Relaxed point defects in ZnGa2O4 (Fd-3m)

Each is one defect in a periodic cell, named by the atoms that it adds and removes. Nearby atoms may have rearranged, and its site needn't be the most stable one. Unless it was free, the lattice is the bulk crystal's, which may come from another functional.

Ga in place of one O atom (Ga25O47Zn12, charge -3), loosely relaxed in r2SCAN:
84
Lattice="-8.3281 -4.1641 4.1641 -4.1641 4.1641 8.3281 -4.1641 8.3281 -4.1641" pbc="T T T"
Ga -4.179 6.234 -2.045
O -6.158 6.33 -1.986
O -10.308 3.993 -0.191
O -8.136 6.098 -0.097
O -4.285 6.33 -0.061
O -6.187 8.203 -0.09
Ga -2.132 2.085 -0.023
Ga -8.33 4.178 0.001
Ga -6.242 6.228 -0.024
O -4.088 1.967 0.084
O -6.294 4.244 0.064
Zn -11.728 4.916 0.787
Zn -7.237 9.412 1.007
Zn -7.3 1.063 1.08
O -8.117 4.101 1.933
O -4.101 0.076 1.991
O -10.504 2.015 2.009
O -2.203 1.964 1.972
Ga -6.217 4.156 2.036
O -6.331 6.135 1.974
Ga -10.565 6.261 2.006
Ga -10.394 0.029 2.114
Ga -2.143 -0.037 2.101
Ga -4.16 2.069 2.083
O -6.1 2.196 2.122
Ga -8.283 6.3 2.126
O -8.444 -0.089 2.166
O -12.712 3.98 2.201
O -4.238 4.074 2.171
Ga -10.293 8.476 2.2
O -8.246 8.456 2.308
Zn -9.411 3.251 3.102
Zn -5.257 7.274 3.144
Zn -5.262 -1.076 3.208
O -8.549 -1.999 3.96
O -6.41 0.23 4.026
O -10.346 -0.091 4.062
Ga -6.298 2.109 4.11
O -4.266 2.184 4.053
O -6.139 4.068 4.052
Ga -8.315 -0.005 4.196
O -8.272 2.064 4.234
Ga -4.164 4.145 4.157
Ga -12.501 4.184 4.175
O -8.262 6.444 4.249
Ga -8.27 8.373 4.225
Ga -10.351 6.333 4.267
O -10.185 8.458 4.275
O -6.283 8.461 4.318
O -8.194 10.4 4.316
O -10.578 4.089 4.397
O -12.643 6.09 4.391
Zn -11.427 1.065 5.202
Zn -7.277 5.165 5.239
Zn -11.504 9.404 5.265
O -8.505 0.236 6.092
O -6.384 2.046 6.127
O -4.098 4.238 6.146
Ga -8.401 2.107 6.21
O -12.445 4.241 6.224
O -10.537 6.136 6.195
O -8.188 8.46 6.224
Ga -10.477 4.15 6.293
Ga -12.541 6.221 6.275
O -6.187 6.352 6.325
O -12.601 8.205 6.328
O -10.391 2.193 6.413
O -8.459 4.065 6.373
O -14.504 6.333 6.371
Zn -9.288 -1.082 7.246
Zn -5.216 3.085 7.3
Zn -9.356 7.284 7.259
O -8.457 2.181 8.245
O -12.571 6.332 8.232
O -10.339 4.068 8.273
Ga -8.356 4.144 8.348
Ga -14.556 6.243 8.344
O -10.521 0.073 8.417
O -12.428 1.967 8.426
Ga -10.427 2.062 8.351
O -6.37 4.237 8.416
O -10.539 1.964 10.31
Ga -10.413 -0.036 10.376
Ga -12.536 2.084 10.379

Ga in place of one O atom (Ga25O47Zn12, charge +2, atomic moments summing to 0.8 μB), loosely relaxed in r2SCAN:
84
Lattice="-8.3281 -4.1641 4.1641 -4.1641 4.1641 8.3281 -4.1641 8.3281 -4.1641" pbc="T T T"
Ga -4.13 6.245 -2.017
O -6.108 6.387 -1.958
Ga -6.262 8.357 -2.017
O -4.218 6.396 -0.072
O -6.104 8.274 -0.063
Ga -2.111 2.133 0.01
O -10.331 4.153 -0.009
Ga -8.272 4.204 0.031
Ga -6.197 6.28 0.026
O -4.053 1.976 0.105
Zn -12.376 4.326 0.142
O -6.305 4.303 0.128
O -8.207 6.191 0.147
Zn -7.268 1.046 1.04
Zn -7.257 9.419 1.059
Ga -10.929 5.649 1.516
O -4.048 0.095 1.985
O -10.492 2.005 1.999
O -2.168 1.988 1.995
O -8.22 4.317 2.018
O -6.267 6.176 2.012
Ga -10.396 0.014 2.094
Ga -4.152 2.088 2.094
Ga -6.205 4.175 2.102
Ga -8.173 6.299 2.139
O -8.411 -0.079 2.188
O -6.138 2.187 2.17
O -12.508 4.141 2.165
O -4.237 4.065 2.191
O -8.434 8.252 2.191
Zn -5.181 -1.042 3.116
Zn -9.348 3.136 3.141
Zn -5.153 7.324 3.156
O -8.396 -2.012 4.09
O -10.302 -0.08 4.079
Ga -6.262 2.073 4.113
O -4.265 2.181 4.09
O -6.134 4.066 4.087
O -8.411 6.373 4.08
O -10.301 8.249 4.054
Ga -8.325 0.011 4.165
O -8.24 1.979 4.25
Ga -12.457 4.207 4.213
Ga -4.152 4.164 4.171
Ga -8.308 8.37 4.183
O -6.337 0.061 4.268
O -10.471 4.318 4.269
O -12.342 6.193 4.283
Ga -10.353 6.297 4.317
O -6.338 8.453 4.265
O -8.226 10.428 4.264
Zn -11.449 1.045 5.223
Zn -7.262 5.204 5.227
Zn -11.431 9.418 5.232
O -6.416 1.938 6.073
Ga -6.24 0.038 6.249
O -8.22 0.062 6.152
Ga -8.375 2.073 6.228
O -12.363 4.304 6.183
O -4.057 4.258 6.247
O -10.48 6.176 6.224
Ga -14.51 8.359 6.231
O -8.226 8.453 6.152
Ga -10.388 4.175 6.284
Ga -12.467 6.28 6.291
O -10.319 2.187 6.352
O -8.403 4.066 6.356
O -14.451 6.391 6.386
O -6.131 6.359 6.358
O -12.555 8.275 6.387
Zn -5.357 2.981 7.116
Zn -9.371 -1.043 7.307
Zn -9.334 7.322 7.335
O -8.4 2.181 8.224
Ga -10.395 2.087 8.337
O -10.299 4.065 8.252
Ga -8.319 4.163 8.337
O -12.565 6.396 8.273
O -10.503 0.095 8.442
O -12.384 1.976 8.437
O -6.24 4.256 8.43
Ga -14.511 6.246 8.362
O -10.493 1.99 10.321
Ga -12.479 2.133 10.38

Ga in place of one O atom (Ga25O47Zn12, charge +4, atomic moments summing to 0.7 μB), loosely relaxed in r2SCAN:
84
Lattice="-8.3281 -4.1641 4.1641 -4.1641 4.1641 8.3281 -4.1641 8.3281 -4.1641" pbc="T T T"
Ga -4.133 6.192 -2.062
O -6.09 6.371 -2
O -10.243 4.028 -0.118
O -4.207 6.377 -0.129
O -6.094 8.246 -0.093
Ga -2.149 2.118 0.017
Ga -8.289 4.189 0.033
Ga -6.199 6.251 -0.009
O -4.079 1.993 0.136
O -6.316 4.292 0.116
O -8.21 6.181 0.141
Zn -12.084 4.335 0.166
Zn -7.253 9.388 1.024
Zn -7.261 1.034 1.08
O -4.075 0.102 2.016
O -10.504 1.989 1.982
O -2.151 1.994 2.02
O -8.218 4.32 2.016
Ga -11.951 6.145 1.984
O -6.222 6.17 1.984
Ga -10.4 0.003 2.096
Ga -2.133 0.001 2.121
Ga -4.18 2.085 2.121
O -12.55 4.245 2.119
Ga -6.204 4.169 2.093
Ga -8.106 6.266 2.092
O -8.411 -0.109 2.22
O -6.158 2.192 2.203
O -4.234 4.062 2.213
O -8.438 8.199 2.16
Zn -9.372 3.15 3.105
Zn -5.145 7.324 3.14
Zn -5.209 -1.04 3.161
O -12.315 6.182 4.014
O -8.43 6.348 4.011
O -10.289 8.209 4.013
O -10.302 -0.094 4.09
Ga -8.344 0.056 4.15
Ga -6.28 2.107 4.137
O -4.28 2.196 4.121
O -6.16 4.086 4.099
Ga -12.457 4.148 4.21
Ga -4.209 4.187 4.202
Ga -8.293 8.352 4.159
O -8.412 -2.036 4.259
O -6.362 0.09 4.305
O -8.271 1.989 4.299
O -10.482 4.324 4.262
O -6.339 8.428 4.256
O -8.222 10.407 4.251
Ga -10.315 6.277 4.351
Zn -11.462 1.042 5.223
Zn -7.275 5.227 5.233
Zn -11.427 9.399 5.199
O -6.44 1.991 6.127
O -12.369 4.324 6.142
O -8.228 8.405 6.123
O -8.199 -0.132 6.175
Ga -6.184 0.137 6.241
Ga -8.387 2.158 6.247
O -10.506 6.181 6.209
Ga -10.4 4.172 6.284
O -4.069 4.281 6.307
O -14.417 6.34 6.314
Ga -12.458 6.269 6.345
O -12.526 8.234 6.334
Ga -14.494 8.348 6.253
O -10.323 2.177 6.365
O -8.427 4.114 6.367
O -6.119 6.346 6.387
Zn -5.384 3.064 7.218
Zn -9.347 7.317 7.343
Zn -9.619 -0.93 7.402
O -8.419 2.173 8.22
O -10.316 4.076 8.253
Ga -14.486 6.208 8.33
O -12.538 6.354 8.284
Ga -10.422 2.128 8.371
Ga -8.344 4.18 8.362
O -10.581 0.163 8.512
O -12.408 1.996 8.455
O -6.312 4.277 8.454
O -10.514 2 10.36
Ga -12.481 2.118 10.389

Ga in place of one O atom (Ga25O47Zn12, charge -2, atomic moments summing to 0.8 μB), loosely relaxed in r2SCAN:
84
Lattice="-8.3281 -4.1641 4.1641 -4.1641 4.1641 8.3281 -4.1641 8.3281 -4.1641" pbc="T T T"
Ga -4.192 6.228 -2.042
O -6.192 6.317 -1.966
O -10.316 3.985 -0.192
O -4.288 6.341 -0.059
O -6.177 8.225 -0.084
Ga -2.139 2.095 -0.022
Ga -8.341 4.19 0.016
O -8.186 6.147 0.046
Ga -6.253 6.248 -0.001
O -4.094 1.971 0.092
O -6.323 4.268 0.08
Zn -11.778 4.886 0.753
Zn -7.249 9.416 1.013
Zn -7.302 1.061 1.071
O -4.105 0.079 1.993
O -10.519 2.016 2.001
O -2.207 1.967 1.976
O -8.152 4.195 1.97
Ga -6.222 4.168 2.048
O -6.307 6.149 1.996
Ga -10.571 6.201 1.967
Ga -10.406 0.032 2.109
Ga -2.152 -0.037 2.101
Ga -4.171 2.073 2.085
O -6.124 2.211 2.123
Ga -10.302 8.448 2.1
O -8.449 -0.083 2.162
O -12.726 3.971 2.198
O -4.246 4.073 2.175
Ga -8.232 6.324 2.193
O -8.238 8.376 2.283
Zn -9.419 3.224 3.104
Zn -5.261 -1.066 3.19
Zn -5.225 7.299 3.157
O -8.554 -1.99 3.959
O -6.404 0.234 4.048
O -10.35 -0.079 4.066
Ga -6.303 2.122 4.108
O -4.272 2.183 4.056
O -6.142 4.073 4.057
Ga -8.33 0.005 4.177
O -8.278 2.054 4.24
Ga -4.165 4.148 4.16
Ga -12.502 4.186 4.176
O -8.251 6.427 4.226
O -10.224 8.35 4.21
Ga -8.296 8.375 4.222
O -12.511 6.129 4.339
Ga -10.3 6.252 4.264
O -6.299 8.461 4.31
O -8.217 10.376 4.3
O -10.56 4.126 4.396
Zn -11.447 1.067 5.21
Zn -11.478 9.376 5.225
Zn -7.268 5.154 5.254
O -8.428 0.198 6.106
O -6.372 2.028 6.124
O -4.095 4.241 6.149
Ga -8.39 2.091 6.221
O -12.435 4.265 6.208
O -10.51 6.135 6.193
O -8.215 8.455 6.213
Ga -10.465 4.141 6.304
Ga -12.508 6.248 6.262
O -14.475 6.332 6.342
O -6.193 6.362 6.325
O -12.591 8.231 6.345
O -10.377 2.181 6.407
O -8.451 4.057 6.374
Zn -9.331 -1.071 7.254
Zn -5.228 3.092 7.293
Zn -9.372 7.295 7.287
O -8.447 2.175 8.242
O -12.568 6.35 8.236
O -10.336 4.064 8.274
Ga -8.352 4.144 8.345
Ga -14.555 6.233 8.331
O -10.517 0.074 8.42
O -12.417 1.97 8.427
Ga -10.418 2.063 8.355
O -6.368 4.243 8.42
O -10.534 1.966 10.316
Ga -10.41 -0.031 10.377
Ga -12.538 2.09 10.377

Ga in place of one Zn atom (Ga25O48Zn11, charge +1), loosely relaxed in r2SCAN:
84
Lattice="-8.3281 -4.1641 4.1641 -4.1641 4.1641 8.3281 -4.1641 8.3281 -4.1641" pbc="T T T"
Ga -4.158 6.221 -2.091
O -6.129 6.354 -2.001
O -4.242 6.36 -0.123
O -6.128 8.241 -0.119
Ga -2.097 2.072 -0.001
O -10.368 4.117 -0.043
Ga -8.311 4.17 0.004
Ga -6.234 6.25 -0.009
O -4.069 1.982 0.094
O -6.335 4.267 0.09
O -8.229 6.152 0.091
Zn -7.292 1.041 1.044
Ga -11.45 5.205 1.038
Zn -7.285 9.369 1.034
O -4.067 0.096 1.981
O -10.504 1.981 1.984
O -2.168 1.98 1.98
O -8.236 4.266 1.981
O -6.332 6.155 1.973
Ga -2.096 0 2.07
Ga -4.166 2.083 2.078
O -12.531 4.117 2.121
Ga -6.238 4.165 2.079
Ga -8.308 6.245 2.073
O -10.365 6.289 2.122
O -8.416 -0.118 2.195
O -6.153 2.179 2.175
O -4.253 4.068 2.168
O -8.437 8.216 2.165
Zn -5.197 -1.036 3.111
Zn -9.359 3.119 3.127
Zn -5.196 7.281 3.119
O -8.441 6.329 4.046
O -10.323 8.215 4.05
O -8.369 -2.042 4.118
O -10.293 -0.119 4.072
O -4.257 2.176 4.064
O -6.148 4.072 4.063
Ga -8.321 0.015 4.168
Ga -6.243 2.085 4.159
Ga -12.484 4.17 4.177
Ga -4.165 4.163 4.156
Ga -10.414 6.245 4.18
Ga -8.331 8.315 4.158
O -6.341 0.087 4.259
O -8.229 1.988 4.259
O -10.507 4.266 4.251
O -12.396 6.153 4.258
O -6.343 8.407 4.26
O -8.231 10.307 4.257
Zn -11.442 1.041 5.195
Zn -7.286 5.204 5.201
Zn -11.454 9.369 5.202
O -8.228 0.087 6.147
O -6.342 1.989 6.145
O -8.228 8.407 6.144
Ga -6.248 0.018 6.239
Ga -8.328 2.086 6.245
O -12.398 4.267 6.153
O -4.066 4.258 6.154
O -10.514 6.155 6.156
Ga -6.241 8.314 6.247
O -10.312 2.18 6.334
O -8.425 4.073 6.34
Ga -10.409 4.165 6.25
Ga -12.496 6.25 6.253
O -6.13 6.326 6.356
O -14.488 6.355 6.359
O -12.607 8.242 6.36
Zn -9.376 -1.037 7.289
Zn -5.208 3.115 7.279
Zn -9.368 7.281 7.292
O -8.423 2.176 8.23
O -10.32 4.068 8.235
O -12.61 6.36 8.245
Ga -10.409 2.082 8.322
Ga -8.333 4.162 8.324
Ga -14.579 6.223 8.33
O -10.507 0.095 8.42
O -12.393 1.983 8.419
O -6.333 4.257 8.421
O -10.507 1.981 10.32
Ga -10.418 0.001 10.393
Ga -12.487 2.073 10.39
